Relaxed structures from a DFT study of interstitial Zn in In3AlAs4 (P-43m)

They can include metastable forms and reference structures, such as a clean host or a free molecule. Learned potentials proposed many of the starting structures, and made any amorphous part.

A periodic cell (Al6As24In18Zn), relaxed in DD-RSH-CAM:
49
Lattice="-5.9727 -5.9727 5.9727 -5.9727 5.9727 5.9727 -5.9727 0 -11.9455" pbc="T T T"
As -7.402 1.454 -7.442
In -8.992 -2.957 -5.975
Al -5.913 0.091 -6.041
In -8.951 2.979 -5.973
As -10.596 -4.632 -4.624
As -7.341 -1.336 -4.61
As -4.523 1.478 -4.564
As -10.526 1.441 -4.549
In -11.939 -2.967 -3.008
Zn -8.961 -3.016 -2.98
In -5.971 -2.964 -2.972
In -14.906 -0.011 -2.954
In -8.956 0.043 -2.99
In -3.011 -0.01 -3.019
In -11.955 2.998 -2.993
As -4.551 -1.412 -1.42
As -10.573 -1.334 -1.367
As -7.389 1.442 -1.426
As -13.394 1.477 -1.411
As -10.51 4.541 -1.439
In -8.924 -2.956 0.002
Al -5.96 0.018 0.005
In -8.964 2.979 -0.002
Al -12.002 0.093 0.066
As -13.378 -1.43 1.436
As -7.375 -1.409 1.437
As -4.529 1.426 1.426
As -10.512 1.453 1.467
As -7.411 4.504 1.451
In -11.935 -2.974 2.991
In -5.971 -3.002 2.987
In -14.932 -0.016 2.983
In -8.96 -0.011 2.997
In -2.984 -0.011 2.977
In -5.971 2.956 2.982
As -7.414 -4.582 4.501
As -4.568 -1.407 4.538
As -7.415 1.431 4.543
As -4.534 4.501 4.518
As -10.471 -1.472 4.561
As -13.293 1.346 4.616
Al -6.046 5.87 5.891
In -8.913 -3.022 5.977
Al -5.987 0.019 5.967
In -9.004 2.952 5.968
Al -11.871 -0.098 6.051
As -7.392 -1.413 7.393
As -10.502 1.391 7.444
As -7.447 4.502 7.386
